Relaxed crystal structures

PrIrSb (Pnma), relaxed in r2SCAN:
{"group": "Pnma", "cell": {"a": 7.475, "b": 4.601, "c": 7.969}, "sites": [["Pr", "4c", 0.0157, 0.25, 0.192], ["Ir", "4c", 0.2999, 0.25, 0.9097], ["Sb", "4c", 0.1758, 0.25, 0.5869]]}

HoRhSb (Pnma), relaxed in r2SCAN:
{"group": "Pnma", "cell": {"a": 7.11, "b": 4.521, "c": 7.789}, "sites": [["Ho", "4c", 0.0094, 0.25, 0.2025], ["Rh", "4c", 0.3047, 0.25, 0.918], ["Sb", "4c", 0.1954, 0.25, 0.5918]]}

PrPdSn (Pnma), relaxed in r2SCAN:
{"group": "Pnma", "cell": {"a": 7.588, "b": 4.726, "c": 7.999}, "sites": [["Pr", "4c", -0.0124, 0.25, 0.2019], ["Pd", "4c", 0.1971, 0.25, 0.5836], ["Sn", "4c", 0.3115, 0.25, 0.9119]]}

YbIrSb (Pnma), relaxed in r2SCAN:
{"group": "Pnma", "cell": {"a": 7.154, "b": 4.539, "c": 7.774}, "sites": [["Yb", "4c", 0.0128, 0.25, 0.1957], ["Ir", "4c", 0.2964, 0.25, 0.9106], ["Sb", "4c", 0.1814, 0.25, 0.5865]]}

TmPtGa (Pnma), relaxed in r2SCAN:
{"group": "Pnma", "cell": {"a": 6.767, "b": 4.378, "c": 7.589}, "sites": [["Tm", "4c", 0.014, 0.25, 0.1995], ["Pt", "4c", 0.2741, 0.25, 0.9023], ["Ga", "4c", 0.1738, 0.25, 0.5755]]}

TmPdSn (Pnma), relaxed in r2SCAN:
{"group": "Pnma", "cell": {"a": 7.079, "b": 4.589, "c": 7.875}, "sites": [["Tm", "4c", 0.009, 0.25, 0.2084], ["Pd", "4c", 0.2957, 0.25, 0.9174], ["Sn", "4c", 0.1983, 0.25, 0.5885]]}
